Relaxed structures from a DFT study of interstitial H near the interface of SiO2 on Si(001) under 1.5% biaxial tension

They can include metastable forms and reference structures, such as a clean host or a free molecule. Learned potentials proposed many of the starting structures, and made any amorphous part.

A periodic cell (H13O138Si266, net moment 1 μB), relaxed in HSE06:
417
Lattice="11.0519 11.0519 0 -11.0519 11.0519 0 0.5807 0.1501 29.684" pbc="T T T"
O -8.197 8.319 0.186
O 2.857 8.315 0.185
O -2.604 2.745 0.287
O -2.609 13.8 0.29
Si 1.697 7.213 0.625
Si -7.072 9.45 0.65
Si 3.981 9.446 0.648
Si 1.697 18.268 0.627
Si -1.758 9.255 0.725
Si -9.732 12.329 0.721
Si 1.315 12.329 0.714
Si -6.585 15.238 0.657
Si 4.461 15.241 0.653
Si -1.749 20.306 0.741
Si -3.467 7.51 0.772
Si -3.698 12.656 0.783
Si 7.357 12.655 0.78
Si -3.461 18.555 0.79
Si -1.485 3.818 0.866
Si -1.489 14.872 0.871
Si 2.881 5.512 1.862
Si -5.38 8.335 1.93
Si 5.671 8.332 1.935
Si 2.88 16.568 1.862
Si -2.607 5.61 1.959
Si 0.083 8.334 1.951
Si -8.191 11.068 1.988
Si 2.859 11.069 1.977
Si 5.755 13.869 2.046
Si -2.607 16.653 1.981
Si 0.094 19.385 1.969
Si -2.625 11.013 2.072
Si 8.428 11.015 2.077
Si -5.297 13.867 2.057
Si 0.062 2.645 2.162
Si 0.062 13.698 2.159
Si 1.518 4.145 3.294
Si -6.754 6.881 3.251
Si -1.19 6.891 3.348
Si 4.297 6.878 3.253
Si -9.584 9.705 3.345
Si 1.452 9.707 3.32
Si -6.762 12.455 3.309
Si 4.287 12.458 3.297
Si 1.515 15.199 3.292
Si -3.978 4.249 3.36
Si -4.098 9.716 3.374
Si 6.951 9.719 3.375
Si -3.978 15.284 3.388
Si -1.187 17.943 3.358
Si -1.272 12.339 3.483
Si 9.78 12.341 3.49
Si -8.153 8.279 4.611
Si -2.645 8.292 4.646
Si 2.871 8.28 4.582
Si -2.647 19.347 4.648
Si -2.634 2.808 4.686
Si 0.171 5.513 4.691
Si -5.408 5.56 4.689
Si -5.428 11.093 4.721
Si 5.616 11.099 4.713
Si -8.151 13.832 4.658
Si -2.631 13.83 4.713
Si 2.9 13.833 4.652
Si -5.409 16.612 4.702
Si 0.171 16.564 4.697
Si 0.136 11.013 4.776
Si 0.136 22.065 4.788
Si -1.223 4.14 6.032
Si -4.013 6.93 6.023
Si 1.544 6.911 6.006
Si -6.804 9.666 6.007
Si 4.207 9.676 5.966
Si -9.528 12.447 6.037
Si 1.518 12.45 6.026
Si -4.027 12.464 6.049
Si 7.014 12.502 6.01
Si -6.778 15.21 6.026
Si -1.222 15.187 6.037
Si 4.272 15.216 6.015
Si -4.01 17.989 6.032
Si 1.548 17.962 6.011
Si -1.276 9.638 6.053
Si -1.282 20.686 6.061
Si -2.624 5.526 7.348
Si 5.584 8.315 7.306
Si 8.414 11.126 7.32
Si 0.142 2.76 7.391
Si 2.908 5.54 7.382
Si -5.404 8.31 7.365
Si 0.133 8.264 7.357
Si -8.165 11.049 7.366
Si -2.64 11.06 7.38
Si 2.876 11.055 7.358
Si -5.399 13.838 7.379
Si 0.143 13.81 7.392
Si 5.646 13.849 7.372
Si -2.625 16.57 7.355
Si 2.908 16.589 7.381
Si 0.14 19.317 7.365
Si 6.747 9.972 8.472
Si 1.53 4.141 8.719
Si -1.238 6.885 8.698
Si 4.288 6.928 8.735
Si -4.033 9.69 8.72
Si 1.495 9.668 8.696
Si -6.781 12.443 8.69
Si -1.25 12.43 8.736
Si 9.798 12.435 8.739
Si 4.23 12.482 8.676
Si -3.995 15.2 8.716
Si 1.543 15.179 8.717
Si 7.049 15.212 8.708
Si -1.157 17.854 8.689
Si 4.289 17.973 8.73
Si 1.505 20.713 8.703
H 7.695 8.937 9.345
Si 0.139 5.508 10.048
Si -2.635 8.271 10.012
Si -5.421 11.092 10.05
Si 2.878 8.31 10.06
Si 0.135 11.034 10.064
Si 5.554 11.17 10.06
Si -8.13 13.812 10.059
Si -2.633 13.818 10.084
Si 2.908 13.826 10.062
Si 8.411 13.83 10.075
Si 0.179 16.517 10.063
Si -5.36 16.582 10.058
Si 5.685 16.587 10.062
Si 2.888 19.355 10.068
Si 0.138 22.083 10.057
Si -2.378 19.059 10.239
Si -1.234 4.149 11.414
Si -3.984 6.912 11.405
Si 1.524 6.877 11.388
Si -1.274 9.631 11.363
Si -6.799 9.727 11.396
Si 4.247 9.725 11.391
Si -9.505 12.413 11.385
Si 1.548 12.413 11.386
Si -4.066 12.465 11.419
Si 6.986 12.474 11.412
Si -6.733 15.195 11.403
Si -1.227 15.187 11.425
Si 4.316 15.197 11.403
Si 1.535 17.921 11.397
Si -1.215 20.685 11.419
Si -3.981 17.894 11.469
Si 8.34 10.993 12.646
Si 0.174 2.738 12.695
Si 2.956 5.526 12.732
Si 0.084 8.212 12.696
Si -5.395 8.338 12.669
Si 5.665 8.339 12.659
Si -2.705 11 12.658
Si 0.179 13.782 12.708
Si 2.963 16.575 12.745
Si 0.117 19.252 12.733
Si -2.606 5.531 12.78
Si -8.156 11.077 12.816
Si 2.893 11.078 12.814
Si -5.399 13.861 12.849
Si 5.651 13.866 12.844
Si -2.595 16.541 12.825
Si -1.295 12.371 13.896
Si 9.755 12.37 13.879
Si 1.584 4.109 14.043
Si 4.34 6.986 14.03
Si 1.46 9.572 13.991
Si 4.342 18.038 14.044
Si 1.487 20.621 14.015
Si -4.062 9.664 14.077
Si 6.991 9.661 14.074
Si 1.587 15.158 14.052
Si -1.238 6.887 14.167
Si -6.785 12.481 14.227
Si 4.269 12.482 14.223
Si -3.975 15.237 14.219
Si 7.076 15.265 14.187
Si -1.233 17.93 14.184
Si -0.012 10.908 15.218
Si 11.042 10.909 15.208
Si 8.527 13.749 15.329
Si 0.228 5.453 15.401
Si 2.866 8.275 15.361
Si -2.52 13.736 15.36
Si 0.234 16.499 15.417
Si 2.882 19.328 15.387
Si -5.218 5.834 15.482
Si 5.83 5.834 15.476
Si -2.68 8.308 15.452
Si 8.371 8.307 15.454
Si -5.37 11.062 15.496
Si 5.68 11.06 15.489
Si 3.076 3.024 15.576
Si 3.082 14.074 15.582
O 1.037 0.894 15.925
O 1.046 11.936 15.931
Si -0.78 3.686 16.573
Si -0.771 14.732 16.591
Si 4.257 4.701 16.679
Si 1.811 6.633 16.709
Si 4.103 9.748 16.688
Si -6.936 9.752 16.707
Si -1.536 9.893 16.7
Si 9.516 9.898 16.692
Si -3.653 12.205 16.729
Si 7.398 12.214 16.71
Si 4.262 15.752 16.688
Si 1.816 17.685 16.721
Si 0.826 2.043 17.045
O 2.341 2.638 17.041
Si 7.007 7.226 17.049
O 2.35 13.68 17.047
Si -4.035 7.224 17.053
Si 0.835 13.085 17.051
O 3.04 5.675 17.236
O -2.585 11.053 17.235
O 8.473 11.069 17.216
O 3.044 16.724 17.247
H -7.844 10.677 17.442
H 3.198 10.677 17.422
H -1.205 4.08 17.931
O -5.961 15.099 17.919
O 5.094 15.103 17.931
O 1.031 7.274 17.991
O -0.924 9.094 17.997
O -4.184 13.105 17.987
O 6.874 13.113 17.971
H -1.186 15.124 17.954
O 1.03 18.327 17.999
O -0.923 20.154 17.99
Si -5.545 8.656 18.186
Si 5.49 8.655 18.177
O 0.332 1.272 18.376
O 0.34 12.313 18.381
Si -4.646 14.511 18.645
Si 6.411 14.51 18.647
O -3.412 4.531 18.669
O -1.39 6.549 18.747
Si -0.313 7.777 18.728
O -3.416 15.583 18.66
O -1.397 17.608 18.735
Si -0.319 18.834 18.725
Si -2.961 6.093 18.915
Si -2.967 17.146 18.908
O -4.933 9.941 19.029
O 6.096 9.945 19.016
O -6.136 7.635 19.336
O 4.902 7.635 19.328
Si 0.074 1.237 19.964
Si 0.082 12.285 19.969
O -5.114 14.2 20.144
O 5.95 14.184 20.145
O 0.12 8.259 20.211
O 0.105 19.315 20.211
O -1.512 12.226 20.32
O 9.533 12.228 20.314
O 0.748 2.578 20.535
O -3.227 6.353 20.509
Si -5.243 10.527 20.512
Si 5.8 10.525 20.505
O -10.337 10.903 20.533
O 0.722 10.9 20.541
O 0.757 13.628 20.534
O -3.226 17.402 20.504
O -6.207 11.822 20.555
O 4.837 11.818 20.561
O -7.696 13.949 20.789
O 3.364 13.959 20.787
Si -6.349 7.786 20.94
Si 4.698 7.782 20.934
Si -6.21 13.381 20.998
Si 4.846 13.379 20.999
O 1.757 4.976 21.136
O -3.83 10.997 21.117
O 7.218 10.991 21.1
O 1.758 16.032 21.132
Si 0.055 9.561 21.172
Si 0.049 20.618 21.17
O 3.174 7.337 21.254
O -5.995 9.33 21.325
O 5.055 9.324 21.32
Si 1.91 14.408 21.349
O 3.177 18.392 21.253
Si 1.904 3.352 21.351
Si -2.284 11.29 21.409
Si 8.76 11.294 21.404
O -1.511 9.871 21.46
O 9.538 9.879 21.468
O -5.384 6.822 21.797
O 5.666 6.816 21.787
Si 2.442 6.129 22.05
Si -3.912 6.184 21.973
Si -3.913 17.234 21.967
Si 2.443 17.185 22.046
O -3.992 4.629 22.446
O -3.99 15.679 22.442
O -5.71 13.589 22.523
O 5.345 13.588 22.525
O 0.807 9.238 22.556
O 0.808 20.295 22.551
O -2.186 12.032 22.828
O 8.847 12.044 22.819
O 1.663 2.902 22.877
O 3.583 5.331 22.872
O 1.671 13.958 22.876
O 3.581 16.384 22.869
O 1.397 6.752 23.108
O -3.146 7.02 23.132
O 1.397 17.809 23.103
O -3.149 18.072 23.127
Si -4.748 14.578 23.372
Si 6.301 14.579 23.376
H 2.09 3.372 23.597
H 2.089 14.434 23.597
Si 0.715 8.097 23.693
Si 0.714 19.153 23.688
O -0.814 7.772 24.023
O -0.816 18.826 24.015
O -3.734 13.633 24.208
O 7.313 13.637 24.218
Si -2.827 12.29 24.276
Si 8.22 12.293 24.274
Si 4.02 5.184 24.406
O -5.656 15.402 24.429
O 5.389 15.403 24.429
Si 4.017 16.241 24.403
Si -2.278 7.313 24.467
Si -2.279 18.367 24.461
O -3.696 10.97 24.703
O 7.352 10.971 24.699
O 1.434 8.609 25.032
O 4.211 17.702 25.048
O 1.432 19.664 25.029
O 2.799 4.331 25.062
O 4.209 6.642 25.058
O 2.792 15.398 25.065
O -2.163 5.923 25.307
O -1.576 12.568 25.265
O 9.476 12.566 25.259
O -2.163 16.978 25.303
O -2.902 8.52 25.376
O 8.15 8.522 25.369
O -5.424 8.903 25.468
O 5.627 8.899 25.468
H -8.156 10.63 25.482
H 2.899 10.628 25.48
Si -4.003 9.686 25.662
Si 7.047 9.686 25.658
O 0.819 2.747 25.89
O 0.818 13.809 25.887
Si -6.347 7.738 26.143
Si 4.705 7.735 26.147
Si -8.813 9.487 26.126
Si 2.241 9.487 26.127
Si 2.096 3.634 26.342
Si 2.095 14.691 26.343
Si -0.677 2.277 26.359
Si -0.676 13.335 26.36
O -1.468 3.662 26.721
Si -1.896 5.237 26.75
O -7.659 8.489 26.741
O 3.394 8.49 26.744
O -1.469 14.72 26.721
Si -1.895 16.295 26.746
O -7.825 13.758 27.026
O 3.228 13.757 27.015
O -5.592 15.225 27.147
O 5.46 15.223 27.145
O -5.497 6.869 27.235
O 5.554 6.871 27.242
O 1.207 10.075 27.24
O -4.028 10.335 27.158
O 7.024 10.337 27.153
O 1.205 21.122 27.241
O 1.662 4.822 27.331
O 1.664 15.871 27.345
O -0.679 17.134 27.449
O -0.438 1.164 27.53
O -0.683 6.076 27.457
O -0.432 12.225 27.532
O -5.609 12.514 27.483
O 5.441 12.513 27.491
O -3.283 5.376 27.568
O -3.282 16.435 27.566
Si -6.377 13.919 27.723
Si 4.672 13.919 27.721
Si -4.872 16.531 27.812
Si 6.178 16.53 27.809
Si 0.226 10.904 28.234
Si 11.279 10.901 28.237
Si -4.806 11.295 28.21
Si 6.248 11.292 28.209
Si 0.619 5.58 28.295
Si 0.616 16.638 28.298
O -0.896 9.89 28.84
O 10.163 9.886 28.854
O 1.445 6.778 29.006
H -3.181 7.408 29.027
O -5.85 10.358 29.026
O 5.208 10.35 29.024
O 1.44 17.837 29.009
H -3.167 18.449 29.043
O -3.73 12.014 29.175
O 7.329 12.007 29.173
O 0.06 4.502 29.349
O -6.569 14.246 29.298
O 4.469 14.254 29.294
H 2.474 2.344 29.419
H 2.461 13.393 29.403
O 0.046 15.568 29.353
O -5.149 16.454 29.414
O 5.896 16.458 29.409
O -10.016 11.379 29.549
O 1.028 11.374 29.553

A periodic cell (H13O138Si266, charge -1), relaxed in HSE06:
417
Lattice="11.0519 11.0519 0 -11.0519 11.0519 0 0.5807 0.1501 29.684" pbc="T T T"
O -8.189 8.314 0.183
O 2.863 8.312 0.183
O -2.599 2.742 0.287
O -2.601 13.793 0.288
Si 1.706 7.21 0.629
Si 1.705 18.264 0.63
Si -1.744 9.248 0.736
Si -7.065 9.444 0.652
Si 3.989 9.442 0.653
Si -9.725 12.327 0.724
Si 1.326 12.325 0.72
Si -6.579 15.236 0.66
Si 4.472 15.237 0.657
Si -1.742 20.301 0.745
Si -3.454 7.499 0.784
Si -3.691 12.65 0.785
Si 7.363 12.651 0.785
Si -3.454 18.551 0.794
Si -1.48 3.814 0.871
Si -1.483 14.867 0.873
Si 2.889 5.511 1.866
Si -5.371 8.329 1.932
Si 5.679 8.33 1.94
Si 2.888 16.562 1.863
Si -2.599 5.598 1.976
Si 0.099 8.329 1.965
Si -8.184 11.063 1.99
Si 2.868 11.063 1.986
Si -2.598 16.648 1.984
Si 0.102 19.379 1.971
Si -2.617 11.007 2.074
Si 8.433 11.011 2.081
Si -5.289 13.863 2.057
Si 5.761 13.862 2.053
Si 0.068 2.641 2.166
Si 0.069 13.693 2.162
Si 1.525 4.142 3.298
Si -6.742 6.875 3.251
Si 4.306 6.874 3.26
Si -9.576 9.7 3.348
Si 1.474 9.698 3.341
Si -6.756 12.453 3.311
Si 4.297 12.45 3.309
Si 1.523 15.195 3.295
Si -3.969 4.229 3.38
Si -1.181 6.887 3.357
Si -4.091 9.712 3.378
Si 6.96 9.715 3.383
Si -3.969 15.276 3.39
Si -1.178 17.938 3.362
Si -1.263 12.331 3.485
Si 9.79 12.334 3.493
Si -8.142 8.273 4.609
Si 2.903 8.279 4.611
Si -2.627 2.78 4.711
Si 0.178 5.509 4.699
Si -5.403 5.552 4.696
Si -2.638 8.289 4.652
Si -5.422 11.091 4.725
Si 5.622 11.088 4.727
Si -8.142 13.831 4.663
Si -2.619 13.823 4.713
Si 2.906 13.827 4.656
Si -5.395 16.611 4.702
Si 0.176 16.554 4.701
Si -2.64 19.34 4.653
Si 0.146 11.009 4.782
Si 0.143 22.058 4.792
Si -1.216 4.132 6.039
Si -4.009 6.926 6.028
Si 1.555 6.907 6.014
Si -6.802 9.666 6.009
Si 4.252 9.653 6.014
Si -9.521 12.446 6.038
Si 1.529 12.445 6.037
Si 7.028 12.468 6.043
Si -6.769 15.212 6.029
Si -1.227 15.186 6.042
Si 4.277 15.207 6.023
Si -4.003 17.984 6.038
Si 1.556 17.959 6.006
Si -1.271 9.637 6.059
Si -4.023 12.467 6.051
Si -1.275 20.686 6.07
Si 0.15 2.757 7.398
Si -2.62 5.52 7.353
Si 2.917 5.542 7.391
Si -5.402 8.308 7.367
Si 0.14 8.262 7.362
Si 5.667 8.312 7.38
Si 2.89 11.047 7.36
Si -8.161 11.051 7.371
Si -2.637 11.061 7.383
Si 8.415 11.083 7.381
Si -5.389 13.845 7.388
Si 0.146 13.808 7.388
Si 5.653 13.837 7.378
Si -2.614 16.588 7.363
Si 2.909 16.585 7.382
Si 0.16 19.315 7.361
Si 1.536 4.14 8.72
Si -1.234 6.883 8.7
Si 4.302 6.927 8.738
Si -4.033 9.692 8.721
Si 1.502 9.666 8.702
Si 6.99 9.754 8.707
Si -1.248 12.434 8.738
Si 9.812 12.429 8.742
Si -6.781 12.45 8.688
Si 4.259 12.451 8.688
Si -3.992 15.221 8.719
Si 1.535 15.183 8.72
Si 7.054 15.204 8.714
Si -1.176 17.907 8.684
Si 4.286 17.974 8.732
Si 1.498 20.727 8.707
H 7.233 7.117 8.823
Si 8.214 8.074 9.815
Si -2.635 8.271 10.012
Si -5.424 11.096 10.049
Si 0.142 5.505 10.051
Si 2.885 8.307 10.062
Si 0.136 11.034 10.063
Si 5.619 11.123 10.051
Si -8.141 13.804 10.066
Si -2.638 13.827 10.079
Si 2.918 13.814 10.057
Si 8.415 13.82 10.08
Si -5.36 16.592 10.072
Si 0.166 16.55 10.054
Si 5.685 16.585 10.061
Si 2.879 19.359 10.063
Si 0.102 22.052 10.084
Si 9.683 9.534 11.248
Si -1.234 4.146 11.414
Si -3.986 6.913 11.404
Si 1.525 6.877 11.389
Si -1.275 9.633 11.363
Si -6.807 9.731 11.393
Si 4.254 9.731 11.392
Si -9.524 12.4 11.371
Si 1.545 12.417 11.387
Si -4.069 12.472 11.416
Si 6.988 12.467 11.425
Si -6.743 15.193 11.392
Si -1.235 15.207 11.416
Si 4.313 15.198 11.403
Si 1.521 17.934 11.399
Si 7.041 6.884 11.462
Si 8.362 10.968 12.613
Si 0.17 2.732 12.694
Si 2.95 5.52 12.733
Si 0.082 8.213 12.697
Si -5.4 8.341 12.663
Si 5.647 8.34 12.684
Si -2.709 11.005 12.654
Si 0.171 13.797 12.697
Si 2.953 16.583 12.736
Si 0.048 19.284 12.66
Si -2.608 5.531 12.778
Si -8.173 11.08 12.809
Si 2.893 11.08 12.811
Si -5.413 13.865 12.842
Si 5.65 13.867 12.843
Si -2.607 16.579 12.804
Si -1.299 12.381 13.889
Si 9.742 12.362 13.867
Si 1.575 4.107 14.042
Si 4.319 6.99 14.04
Si 1.456 9.578 13.99
Si 1.581 15.166 14.045
Si 4.332 18.044 14.036
Si 1.439 20.62 13.97
Si -4.068 9.668 14.072
Si 6.991 9.677 14.065
Si -1.243 6.888 14.167
Si -6.794 12.481 14.221
Si 4.263 12.488 14.224
Si -3.984 15.257 14.192
Si 7.071 15.268 14.185
Si -1.233 17.949 14.163
Si -0.018 10.916 15.211
Si 11.029 10.912 15.199
Si -2.534 13.75 15.342
Si 8.521 13.747 15.321
Si 0.221 5.451 15.403
Si -2.686 8.313 15.449
Si 2.85 8.279 15.371
Si 8.364 8.314 15.444
Si 0.223 16.511 15.401
Si 2.849 19.336 15.354
Si -5.227 5.84 15.475
Si 5.819 5.836 15.473
Si -5.381 11.062 15.491
Si 5.676 11.064 15.488
Si 3.069 3.025 15.574
Si 3.073 14.082 15.577
O 1.032 0.883 15.929
O 1.038 11.937 15.938
Si -0.789 3.682 16.57
Si -0.782 14.742 16.575
Si 4.25 4.703 16.679
Si 1.801 6.635 16.712
Si -6.958 9.748 16.687
Si 4.099 9.753 16.689
Si -1.544 9.9 16.693
Si 9.505 9.903 16.686
Si -3.662 12.213 16.716
Si 7.39 12.22 16.707
Si 4.252 15.761 16.68
Si 1.805 17.692 16.705
Si 0.819 2.04 17.038
O 2.334 2.635 17.04
Si -4.047 7.231 17.047
Si 7.004 7.23 17.041
Si 0.824 13.098 17.044
O 2.339 13.693 17.044
O 3.033 5.677 17.24
O -2.59 11.065 17.227
O 8.465 11.075 17.219
O 3.038 16.738 17.239
H -7.855 10.675 17.433
H 3.201 10.679 17.436
H -1.21 4.07 17.932
O -5.973 15.103 17.927
H -1.198 15.131 17.938
O 5.082 15.111 17.928
O 1.022 7.271 18
O -0.93 9.103 17.993
O -4.19 13.111 17.98
O 6.866 13.119 17.972
O 1.023 18.335 17.988
O -0.934 20.161 17.991
Si -5.566 8.657 18.174
Si 5.49 8.656 18.172
O 0.33 1.277 18.378
O 0.332 12.333 18.382
Si -4.653 14.514 18.642
Si 6.4 14.516 18.641
O -3.424 4.538 18.671
O -1.402 6.557 18.744
Si -0.324 7.783 18.724
O -3.424 15.587 18.664
O -1.401 17.612 18.737
Si -0.325 18.84 18.716
Si -2.974 6.101 18.909
Si -2.973 17.151 18.902
O -4.96 9.946 19.019
O 6.098 9.943 19.019
O -6.147 7.636 19.333
O 4.904 7.637 19.331
Si 0.072 1.239 19.963
Si 0.072 12.291 19.966
O -5.116 14.195 20.143
O 5.936 14.192 20.141
O 0.105 8.264 20.21
O 0.106 19.317 20.204
O -1.522 12.228 20.317
O 9.531 12.23 20.317
O 0.746 2.578 20.542
O -3.232 6.359 20.508
Si -5.255 10.526 20.505
Si 5.8 10.525 20.504
O -10.339 10.906 20.534
O 0.712 10.905 20.536
O 0.744 13.629 20.548
O -3.23 17.405 20.503
O -6.216 11.821 20.564
O 4.836 11.819 20.561
O -7.697 13.953 20.799
O 3.354 13.951 20.797
Si -6.354 7.785 20.936
Si 4.699 7.784 20.933
Si -6.211 13.382 21
Si 4.841 13.38 20.997
O 1.754 4.979 21.136
O -3.837 10.991 21.105
O 7.216 10.994 21.105
O 1.754 16.03 21.137
Si 0.047 9.566 21.168
Si 0.047 20.617 21.164
O 3.175 7.339 21.255
O -6 9.328 21.325
O 5.055 9.327 21.324
O 3.174 18.391 21.255
Si 1.9 3.356 21.354
Si -2.294 11.292 21.404
Si 8.759 11.293 21.403
Si 1.901 14.407 21.356
O -1.516 9.877 21.468
O 9.537 9.877 21.465
O -5.389 6.822 21.797
O 5.665 6.819 21.792
Si 2.441 6.132 22.048
Si -3.915 6.186 21.969
Si -3.913 17.236 21.965
Si 2.441 17.183 22.048
O -3.992 4.63 22.444
O -3.989 15.681 22.444
O 0.807 9.244 22.549
O -5.707 13.589 22.525
O 5.345 13.588 22.522
O 0.807 20.293 22.545
O -2.204 12.04 22.821
O 8.851 12.038 22.822
O 1.656 2.911 22.882
O 3.579 5.332 22.872
O 1.662 13.962 22.885
O 3.58 16.382 22.87
O 1.395 6.757 23.105
O -3.149 7.019 23.131
O 1.396 17.808 23.106
O -3.146 18.071 23.126
Si -4.748 14.58 23.373
Si 6.303 14.579 23.372
H 2.085 3.382 23.602
H 2.088 14.435 23.604
Si 0.715 8.103 23.686
Si 0.715 19.155 23.685
O -0.816 7.78 24.016
O -0.815 18.83 24.017
O -3.737 13.637 24.215
O 7.316 13.637 24.213
Si -2.83 12.293 24.275
Si 8.222 12.292 24.274
Si 4.018 5.186 24.405
O -5.659 15.404 24.427
O 5.391 15.401 24.427
Si 4.018 16.238 24.404
Si -2.277 7.314 24.463
Si -2.277 18.366 24.46
O -3.696 10.971 24.703
O 7.354 10.971 24.702
O 1.435 8.615 25.025
O 4.212 17.698 25.049
O 1.436 19.67 25.022
O 2.797 4.335 25.064
O 4.21 6.645 25.053
O 2.796 15.391 25.065
O -2.153 5.925 25.302
O -1.572 12.568 25.256
O 9.478 12.568 25.258
O -2.157 16.977 25.301
O -2.901 8.52 25.373
O 8.15 8.52 25.369
O -5.423 8.9 25.468
O 5.628 8.9 25.469
H -8.149 10.63 25.484
H 2.904 10.628 25.479
Si -4.002 9.686 25.662
Si 7.049 9.686 25.661
O 0.823 2.746 25.891
O 0.823 13.801 25.891
Si -6.346 7.735 26.143
Si 4.706 7.735 26.146
Si -8.81 9.488 26.125
Si 2.243 9.487 26.125
Si 2.1 3.633 26.344
Si 2.1 14.686 26.345
Si -0.674 2.276 26.36
Si -0.674 13.33 26.359
O -1.464 3.663 26.716
Si -1.889 5.239 26.746
O -7.659 8.487 26.738
O 3.393 8.488 26.74
O -1.466 14.716 26.715
Si -1.89 16.292 26.745
O -7.819 13.756 27.02
O 3.234 13.755 27.016
O -5.586 15.222 27.143
O 5.466 15.22 27.142
O -5.496 6.866 27.235
O 5.556 6.867 27.238
O 1.208 10.075 27.234
O -4.025 10.334 27.156
O 7.028 10.334 27.155
O 1.206 21.123 27.237
O 1.667 4.819 27.336
O 1.668 15.869 27.341
O -0.673 17.128 27.447
O -0.437 1.162 27.528
O -0.675 6.076 27.451
O -0.437 12.216 27.527
O -5.605 12.511 27.484
O 5.447 12.51 27.487
O -3.279 5.379 27.558
O -3.279 16.433 27.56
Si -6.372 13.917 27.723
Si 4.68 13.916 27.722
Si -4.869 16.528 27.811
Si 6.183 16.527 27.809
Si 0.229 10.901 28.236
Si 11.282 10.9 28.239
Si -4.801 11.292 28.212
Si 6.252 11.29 28.214
Si 0.623 5.58 28.299
Si 0.622 16.633 28.3
O -0.885 9.882 28.846
O 10.169 9.884 28.855
O 1.448 6.777 29.008
H -3.161 7.395 29.037
O 5.211 10.349 29.024
O -5.844 10.352 29.024
O 1.447 17.83 29.009
H -3.159 18.448 29.046
O -3.721 12.01 29.171
O 7.333 12.008 29.172
O 0.056 4.503 29.348
O -6.566 14.248 29.295
O 4.482 14.25 29.293
O 0.05 15.558 29.348
H 2.481 2.342 29.422
H 2.478 13.389 29.414
O -5.144 16.451 29.41
O 5.907 16.452 29.408
O -10.008 11.381 29.544
O 1.039 11.379 29.544
